Relaxed structures: amorphous Hf52Zr31La17 oxide

A learned potential made each cell by melting and quenching, and DFT then relaxed it at 0 K.

A cell of the glass, with its volume free (Hf18La6O67Zr11), relaxed in r2SCAN+rVV10:
102
Lattice="10.9027 0 0 0 10.9027 0 0 0 10.9027" pbc="T T T"
Zr 6.113 8.351 0.094
O 10.118 10.647 0.142
O 3.867 1.129 0.275
O 1.799 6.29 0.403
O 10.301 7.913 0.39
O 5.103 9.978 0.425
La 1.229 1.212 0.531
O 8.528 5.76 0.631
O 0.869 3.624 0.679
O 5.725 2.828 0.862
Zr 9.8 4.215 0.922
Zr 3.766 6.096 0.995
O 7.74 0.408 1.064
O 1.756 9.163 1.266
Hf 5.701 0.816 1.355
O 3.569 4.052 1.386
Hf 8.974 9.385 1.477
O 7.272 8.252 1.766
O 5.698 5.489 2.017
Zr 0.703 7.409 2.027
O 4.481 7.876 1.988
O 10.353 1.351 2.308
O 10.892 5.396 2.315
O 8.665 3.52 2.44
O 1.983 2.037 2.516
Hf 1.822 4.052 2.517
Hf 3.116 9.438 2.742
O 4.581 10.798 2.744
Hf 5.278 3.673 2.841
O 2.536 6.067 2.821
O 9.847 8.159 2.899
Zr 8.457 1.495 3.121
O 6.326 1.76 3.127
O 8.605 10.325 3.255
Hf 6.07 7.276 3.439
O 1.521 8.237 3.73
O 2.142 10.862 3.912
Hf 0.592 1.345 3.967
O 0.633 3.448 4.115
O 3.567 3.779 4.058
La 9.497 5.063 4.208
O 6.247 4.216 4.447
O 6.58 8.939 4.401
O 4.754 6.421 4.639
O 7.682 6.598 4.586
Hf 2.802 6.856 4.746
O 3.656 8.843 4.678
Zr 8.687 8.777 4.733
O 9.372 1.755 4.849
O 10.781 10.484 4.995
La 5.09 0.038 5.057
O 0.908 5.729 5.135
Hf 1.698 9.742 5.608
Hf 4.734 4.162 5.81
O 9.852 7.41 5.755
Zr 1.611 3.881 5.926
O 0.861 1.867 6.116
O 5.534 2.3 6.09
O 8.489 10.101 6.232
O 3.086 5.445 6.321
O 1.894 7.882 6.441
O 9.132 4.702 6.524
O 3.118 10.87 6.55
Zr 9.929 0.594 6.75
Hf 7.523 6.009 6.713
O 3.134 2.967 6.812
Hf 0.379 6.619 6.949
O 5.725 5.365 7.121
O 6.135 10.785 7.079
O 7.314 7.834 7.213
O 0.724 10.432 7.378
O 0.566 4.467 7.624
O 8.23 2.209 7.736
Zr 2.118 1.306 7.775
Hf 6.236 1.77 7.846
Hf 7.396 9.605 8.069
La 4.039 6.946 8.236
Hf 9.553 3.7 8.323
O 10.211 7.59 8.4
O 9.157 10.559 8.54
O 4.234 1.316 8.605
O 10.596 1.924 8.568
O 1.714 6.533 8.62
O 8.07 5.495 8.738
O 5.58 8.993 8.984
O 5.74 3.322 9.054
O 2.119 0.119 9.507
O 6.814 0.516 9.515
O 2.148 2.844 9.452
O 3.151 8.668 9.513
La 0.884 9.012 9.569
Hf 4.134 10.42 9.615
Hf 1.545 4.87 9.723
O 3.623 4.973 9.914
O 10.394 5.068 9.865
Hf 9.168 6.877 9.903
Zr 8.743 0.943 10.025
Zr 4.075 2.871 10.117
O 7.954 8.547 10.078
O 8.798 3.033 10.356
O 5.298 6.645 10.462
La 6.704 4.673 10.646

A cell of the glass, with its volume free (Hf18La6O67Zr11), relaxed in r2SCAN+rVV10:
102
Lattice="11.1812 0 0 0 11.1812 0 0 0 11.1812" pbc="T T T"
O 7.628 0.118 0.184
Zr 9.468 7.888 0.197
Zr 5.389 5.941 0.269
O 0.275 2.027 0.441
O 9.679 3.913 0.399
Hf 3.556 2.43 0.465
Hf 0.665 4.063 0.546
Hf 6.561 9.654 0.462
O 7.208 5.098 0.852
O 4.473 4.159 1.023
O 0.111 8.095 1.142
O 2.947 8.863 1.139
La 9.313 1.336 1.157
O 1.738 5.946 1.483
O 8.277 9.045 1.516
La 1.866 10.852 1.488
O 3.91 1.045 1.873
O 2.167 3.309 1.863
Zr 8.779 4.801 2.037
O 4.466 6.579 2.088
O 9.33 6.771 2.142
O 5.511 9.815 2.244
O 10.941 4.775 2.46
Hf 3.222 4.946 2.481
Hf 0.29 6.787 2.723
Hf 4.005 8.463 2.787
O 0.326 10.847 3.119
O 9.465 2.874 3.167
Hf 5.044 0.429 3.424
O 6.692 1.545 3.351
Hf 8.674 8.605 3.427
O 3.071 10.1 3.611
O 7.619 4.649 3.667
O 1.958 7.648 3.766
O 10.569 8.432 3.884
O 4.286 4.591 4.146
O 1.798 4.891 4.22
Zr 10.946 3.943 4.411
O 5.118 8.014 4.446
Hf 1.146 9.591 4.357
O 8.357 10.253 4.389
Hf 7.795 2.798 4.485
O 4.084 1.764 4.681
O 10.84 6.011 4.769
O 8.177 7.371 4.894
La 6.113 5.831 5.077
Hf 3.082 3.49 5.345
O 5.685 10.89 5.304
O 1.122 2.694 5.389
O 6.297 3.505 5.682
O 9.447 3.489 5.771
Zr 1.747 6.511 5.793
O 1.645 10.807 5.858
Zr 9.887 7.469 6.115
O 0.6 8.456 6.109
O 7.574 1.487 6.155
O 9.941 0.778 6.321
Hf 5.465 1.66 6.284
Zr 4.997 8.92 6.255
Zr 8.016 10.652 6.295
O 3.01 7.967 6.51
Zr 0.647 1.14 6.712
O 2.837 5.083 6.686
O 4.013 2.854 7.013
O 5.536 7.039 6.988
O 9.364 9.27 7.11
O 6.707 9.385 7.24
O 0.319 6.265 7.271
O 3.819 10.274 7.284
Hf 1.955 9.492 7.459
Zr 9.026 2.419 7.571
O 8.853 6.596 7.552
O 5.58 0.793 8.062
O 2.251 1.126 8.204
O 0.362 10.669 8.217
O 10.955 2.166 8.342
O 8.453 0.41 8.566
O 7.335 2.827 8.644
O 9.442 4.18 8.741
La 6.994 7.477 8.707
La 3.885 4.324 8.79
Hf 10.355 5.958 8.892
Hf 9.78 10.032 9.024
Hf 3.88 0.107 9.091
O 2.601 9.49 9.357
O 6.176 5.185 9.609
O 10.681 8.095 9.585
Zr 0.836 1.203 9.794
Hf 6.744 1.174 9.801
O 4.814 2.102 10.092
O 8.288 9.067 10.112
Hf 7.926 4.212 10.17
O 0.517 5.516 10.306
O 3.741 6.148 10.254
O 8.818 6.277 10.318
O 5.428 10.591 10.255
O 2.157 3.314 10.353
O 10.646 11.007 10.642
O 2.628 0.687 10.724
La 1.939 7.561 10.691
O 6.112 7.78 11.051
O 7.573 2.515 11.151

A cell of the glass, with its volume free (Hf18La6O65Zr10), relaxed in r2SCAN+rVV10:
99
Lattice="10.9413 0 0 0 10.9413 0 0 0 10.9413" pbc="T T T"
O 2.734 0.005 0.049
O 8.972 1.456 0.038
O 10.284 7.315 0.043
La 7.22 2.89 0.38
O 5.977 5.017 0.35
La 1.983 3.003 0.562
O 4.817 7.693 0.643
Zr 6.172 9.36 0.791
O 8.136 9.826 0.779
O 7.709 6.859 0.877
Zr 3.035 6.928 0.988
Hf 9.56 5.773 1.223
O 0.725 9.899 1.245
Hf 9.885 0.123 1.422
O 0.251 4.575 1.601
O 0.338 1.693 1.721
Zr 6.126 6.341 2.035
Hf 2.6 10.258 2.015
O 4.752 10.325 1.993
O 8.614 4.054 2.138
O 4.102 5.597 2.193
O 6.048 2.136 2.324
O 2.439 8.183 2.42
O 3.069 1.277 2.681
O 8.841 1.568 2.832
Hf 10.297 3.127 2.807
O 6.262 8.242 2.872
O 9.615 6.763 3.056
O 9.633 10.04 3.188
Zr 5.001 0.83 3.375
O 7 5.561 3.61
O 1.552 10.467 3.721
O 1.902 3.571 3.787
La 0.318 8.362 3.85
Hf 3.463 5.035 3.957
La 7.072 3.237 4.149
Zr 1.776 1.428 4.4
O 4.748 3.626 4.406
O 10.701 1.766 4.516
O 10.168 4.413 4.451
Zr 9.056 0.467 4.576
O 6.82 0.751 4.581
O 1.702 6.209 4.645
O 4.63 9.948 4.632
Hf 8.765 5.988 4.748
O 4.465 6.738 4.679
Zr 5.808 8.281 4.866
O 3.826 1.28 5.215
Hf 0.938 4.491 5.493
O 7.389 7.217 5.71
O 9.982 7.183 5.824
O 1.859 8.728 5.946
O 9.936 9.836 5.886
O 8.098 4.488 6.041
O 3.174 4.867 6.07
O 1.732 0.319 6.156
Zr 2.984 7.033 6.222
O 7.045 9.608 6.179
O 1.8 2.766 6.342
Hf 4.034 3.021 6.316
Hf 3.481 10.311 6.282
O 8.499 1.414 6.397
O 6.094 2.607 6.454
O 4.459 8.443 6.698
Hf 6.646 0.573 6.756
Zr 8.621 8.362 6.887
Hf 0.582 9.94 7.12
O 0.314 4.669 7.331
O 4.725 0.366 7.589
Hf 7.821 3.255 7.555
O 2.61 6.769 8.086
O 0.082 0.642 8.221
Hf 0.709 2.737 8.23
O 4.053 3.192 8.262
O 9.574 2.751 8.437
O 8.543 9.84 8.425
O 2.527 10.002 8.387
O 7.204 1.394 8.604
O 8.653 7.114 8.599
O 0.099 8.66 8.621
O 5.341 6.201 8.941
O 6.763 4.126 9.002
Zr 9.139 0.791 9.081
La 0.582 6.176 9.13
La 4.418 8.323 9.073
O 2.127 1.805 9.377
Hf 3.981 0.986 9.533
Hf 4.634 4.461 9.698
O 0.763 3.924 9.803
Hf 7.239 6.094 9.845
O 6.841 8.261 9.983
Hf 8.941 8.648 10.121
Hf 1.25 9.782 10.113
O 5.226 10.406 10.257
O 10.186 10.322 10.372
O 8.775 4.92 10.49
O 2.215 8.063 10.469
O 4.614 2.53 10.667
O 3.011 5.217 10.673

A cell of the glass, with its volume free (Hf18La6O67Zr11), relaxed in r2SCAN+rVV10:
102
Lattice="11.0598 0 0 0 11.0598 0 0 0 11.0598" pbc="T T T"
O 2.509 0.911 0.147
O 0.771 3.801 0.229
O 2.489 7.2 0.21
O 10.581 1.122 0.444
O 8.131 3.299 0.425
Hf 2.351 5.057 0.731
Hf 0.616 7.836 0.832
O 0.855 9.882 0.867
O 4.936 8.028 1.136
O 8.07 0.643 1.24
Zr 1.204 2.091 1.184
O 3.002 3.297 1.427
Hf 9.935 10.422 1.374
O 5.21 0.074 1.452
Hf 4.582 1.996 1.467
O 6.024 5.055 1.495
O 0.624 5.961 1.631
O 9.924 8.418 1.776
La 3.185 9.854 1.872
O 7.266 9.319 2.326
Hf 5.18 6.583 2.444
O 3.371 5.678 2.476
O 2.88 1.083 2.596
O 6.09 2.277 2.768
La 7.963 4.304 2.805
Zr 6.958 0.176 2.986
O 9.342 6.184 2.977
O 1.366 8.118 2.962
O 0.309 2.042 3.066
Hf 8.596 8.106 3.296
O 9.361 10.657 3.288
O 6.924 6.863 3.434
Hf 0.196 6.438 3.627
O 3.141 9.639 4.159
O 5.353 11.029 4.243
Zr 2.011 1.61 4.328
O 1.233 4.821 4.31
Hf 9.879 1.206 4.428
O 3.546 3.241 4.352
O 9.061 3.122 4.526
O 4.636 6.599 4.484
O 10.392 8.189 4.497
Zr 3.183 5.15 4.571
O 0.692 0.01 4.661
O 7.759 0.816 4.735
Hf 1.312 9.123 4.83
O 6.732 4.594 4.944
La 5.55 2.224 5.203
O 8.064 8.241 5.327
O 10.183 5.692 5.4
Hf 6.379 6.931 5.516
O 1.491 7.153 5.561
Hf 4.348 10.164 5.777
O 3.25 1.008 5.853
O 1.006 2.593 5.92
O 5.667 8.728 6.106
Zr 8.236 4.014 6.222
O 9.747 0.93 6.358
Hf 0.656 4.703 6.421
Zr 9.679 7.414 6.378
O 2.773 4.986 6.642
O 2.593 9.355 6.616
O 8.029 6.094 6.885
La 7.766 10.739 6.941
O 5.608 0.415 6.998
O 7.232 2.49 7.038
O 10.917 8.893 7.065
O 9.993 3.852 7.204
O 4.404 3.156 7.321
O 5.59 6.237 7.286
Zr 2.582 2.253 7.434
Hf 1.696 7.826 7.59
O 0.239 6.279 7.776
Zr 10.644 1.891 7.885
O 1.298 0.836 8.234
O 1.162 3.508 8.241
O 8.608 8.321 8.167
Hf 4.239 5.075 8.282
O 3.304 7.057 8.484
Hf 5.681 1.962 8.606
Hf 7.061 6.855 8.652
O 9.723 0.221 8.825
O 3.801 1.129 8.779
O 6.068 3.981 8.808
Zr 10.21 9.237 9.137
O 1.292 9.172 9.164
O 7.123 0.756 9.429
O 9.67 2.798 9.415
O 6.06 8.454 9.355
Zr 2.469 10.869 9.597
La 10.415 4.983 9.692
O 8.094 5.654 9.871
O 5.489 6.102 9.925
O 3.238 4.813 10.01
Hf 4.196 7.672 10.196
O 10.588 7.495 10.251
O 3.899 9.661 10.341
Hf 8.759 1.455 10.534
Zr 6.599 4.359 10.702
O 8.996 9.868 10.743
O 5.425 2.514 10.778
La 6.569 9.907 11.034

A cell of the glass, with its volume free (Hf18La6O65Zr10), relaxed in r2SCAN+rVV10:
99
Lattice="10.8046 0 0 0 10.8046 0 0 0 10.8046" pbc="T T T"
Hf 3.466 8.055 0.052
O 2.832 2.834 0.518
O 4.497 4.809 0.455
Hf 5.645 10.516 0.478
O 0.236 2.81 0.568
Hf 4.889 2.824 0.632
Hf 10.158 0.934 0.789
O 6.676 1.688 0.821
Hf 9.842 7.701 0.802
O 2.173 9.422 0.792
O 5.368 8.522 0.947
Zr 9.898 4.423 1.103
O 7.931 4.007 1.245
O 9.556 9.73 1.275
O 1.328 5.042 1.373
O 4.211 0.782 1.552
O 3.478 7.069 1.798
O 1.12 0.8 1.875
O 9.315 6.188 2.165
O 0.721 7.736 2.154
Zr 1.663 3.018 2.315
O 8.804 1.221 2.401
O 6.416 10.442 2.458
Hf 7.356 2.627 2.674
O 5.276 2.745 2.713
O 6.176 6.116 2.738
Zr 1.392 9.616 2.755
Zr 5.244 7.926 2.899
O 10.577 3.698 2.956
Hf 8.488 10.095 3.019
Hf 2.11 6.319 3.121
O 2.969 4.427 3.159
O 7.442 8.246 3.221
O 3.561 9.615 3.211
Hf 4.983 0.584 3.507
Hf 8.061 6.125 3.693
O 10.395 10.054 3.74
O 7.534 4.134 3.959
O 1.613 2.335 4.25
O 3.851 7.006 4.258
O 6.657 1.513 4.424
La 4.997 4.66 4.483
O 1.509 7.958 4.525
O 5.5 9.023 4.749
O 9.112 7.612 4.789
Zr 10.763 3.607 4.949
O 1.206 5.419 4.957
O 8.256 10.341 5.096
O 1.728 10.417 5.051
O 9.681 1.889 5.209
Hf 3.272 8.932 5.157
O 9.441 5.22 5.256
O 4.118 0.389 5.354
Zr 7.366 8.552 5.46
O 6.862 6.437 5.587
Hf 10.774 7.012 5.762
Hf 10.446 10.631 5.759
Hf 2.435 1.485 5.973
Zr 7.837 1.841 6.134
O 3.651 3.287 6.052
O 6.42 3.739 6.445
O 1.105 3.286 6.635
O 4.229 5.656 6.692
O 10.336 8.891 6.711
Hf 8.004 5.133 6.877
O 3.95 8.547 7.005
O 0.881 0.775 7.07
Zr 2.359 4.843 7.079
O 1.44 6.67 7.248
O 8.966 0.568 7.401
O 8.786 3.34 7.386
O 6.809 8.682 7.397
O 9.616 6.387 7.546
Zr 5.32 7.027 7.607
O 6.421 1.515 7.66
O 3.485 1.416 7.787
Zr 4.894 3.061 7.755
La 5.039 10.436 7.865
O 6.939 5.944 8.336
La 10.632 2.313 8.482
O 3.512 4.161 8.734
La 8.902 9.342 8.786
O 1.09 4.564 8.976
Hf 0.314 6.486 8.951
O 4.813 7.1 9.484
Hf 7.161 1.826 9.615
O 6.144 3.558 9.619
O 10.679 8.225 9.844
O 6.998 10.551 9.754
O 0.161 0.31 9.895
O 4.916 1.388 9.929
O 4.143 9.782 9.924
O 2.164 6.728 10.03
O 8.993 1.991 10.216
La 2.462 0.572 10.409
Hf 2.616 4.815 10.524
O 9.897 5.794 10.467
La 6.629 5.983 10.725
O 8.073 7.846 10.704
